Relaxed crystal structures

RbK2LuV2O8 (P-3m1), relaxed in r2SCAN:
{"group": "P-3m1", "cell": {"a": 5.883, "c": 7.592}, "sites": [["Rb", "1a", 0, 0, 0], ["K", "2d", "1/3", "2/3", 0.3109], ["Lu", "1b", 0, 0, 0.5], ["V", "2d", "1/3", "2/3", 0.7514], ["O", "2d", "1/3", "2/3", 0.9686], ["O", "6i", 0.174, 0.826, 0.6711]]}

Rb2TlLu3O6 (C2/m), relaxed in r2SCAN:
{"group": "C2/m", "cell": {"a": 5.904, "b": 10.226, "c": 6.746, "beta": 106.97}, "sites": [["Rb", "4g", 0, 0.1668, 0], ["Tl", "2b", 0, 0.5, 0], ["Lu", "2c", 0, 0, 0.5], ["Lu", "4h", 0, 0.334, 0.5], ["O", "4i", 0.2761, 0, 0.3272], ["O", "8j", 0.2755, 0.3335, 0.3273]]}

Lu3Ag2AuO6 (C2/m), relaxed in r2SCAN:
{"group": "C2/m", "cell": {"a": 5.905, "b": 10.227, "c": 6.504, "beta": 107.62}, "sites": [["Ag", "4g", 0, 0.1652, 0], ["Au", "2b", 0, 0.5, 0], ["Lu", "2c", 0, 0, 0.5], ["Lu", "4h", 0, 0.3312, 0.5], ["O", "4i", 0.6069, 0, 0.3267], ["O", "8j", 0.1127, 0.1657, 0.3351]]}

Lu2AgAuO4 (P2/m), relaxed in r2SCAN:
{"group": "P2/m", "cell": {"a": 5.913, "b": 3.419, "c": 6.48, "beta": 107.72}, "sites": [["Ag", "1a", 0, 0, 0], ["Au", "1e", 0.5, 0.5, 0], ["Lu", "1f", 0, 0.5, 0.5], ["Lu", "1g", 0.5, 0, 0.5], ["O", "2m", 0.114, 0, 0.3371], ["O", "2n", 0.6074, 0.5, 0.3283]]}
